Relaxed point defects in KLaVO4 (P4/nmm)

Each is one defect in a periodic cell, named by the atoms that it adds and removes. Nearby atoms may have rearranged, and its site needn't be the most stable one. Unless it was free, the lattice is the bulk crystal's, which may come from another functional.

One interstitial He atom (HeK8La8O32V8), relaxed in r2SCAN with the lattice free:
57
Lattice="0 -7.7139 0 3.8569 -3.8569 -13.1164 15.4277 0.0001 -26.2328" pbc="T T T"
O 18.338 -10.597 -36.317
O 18.338 -6.739 -36.317
O 16.409 -10.56 -34.281
O 16.409 -6.776 -34.281
He 16.409 -4.811 -32.768
K 16.409 -6.782 -31.383
K 16.409 -2.84 -31.383
V 14.476 -8.668 -29.569
V 14.476 -4.811 -29.577
O 14.481 -6.74 -29.219
O 14.481 -2.882 -29.219
La 12.552 -10.596 -27.625
La 12.552 -6.741 -27.625
O 14.483 -8.668 -27.182
O 14.493 -4.811 -27.174
O 12.552 -6.751 -25.246
O 12.552 -2.872 -25.246
La 14.481 -4.811 -24.794
La 14.477 -0.954 -24.795
O 10.623 -10.596 -23.2
O 12.552 -8.668 -23.187
O 10.623 -6.74 -23.2
O 12.552 -4.811 -23.22
V 12.552 -6.734 -22.843
V 12.552 -2.888 -22.843
O 8.695 -10.606 -21.165
O 8.695 -6.731 -21.165
K 10.582 -8.668 -21.037
K 10.619 -4.811 -20.98
K 8.695 -6.735 -18.323
K 8.695 -2.887 -18.323
O 10.615 -4.811 -18.138
O 10.587 -0.954 -18.138
V 6.772 -8.668 -16.46
V 6.771 -4.811 -16.453
O 6.767 -6.739 -16.103
O 8.695 -4.811 -16.098
O 6.767 -2.883 -16.103
O 8.695 -0.954 -16.084
La 4.838 -10.593 -14.508
La 4.838 -6.743 -14.508
O 6.754 -8.668 -14.058
O 6.764 -4.811 -14.066
O 4.838 -6.736 -12.121
O 4.838 -2.886 -12.121
La 6.77 -4.811 -11.679
La 6.766 -0.954 -11.678
O 4.838 -8.668 -10.088
O 4.838 -4.811 -10.078
V 4.838 -6.744 -9.734
V 4.838 -2.878 -9.734
K 2.914 -8.668 -7.864
K 2.952 -4.811 -7.92
O 2.946 -4.811 -5.022
O 2.919 -0.954 -5.022
O 0.981 -4.811 -3.001
O 0.981 -0.954 -2.993
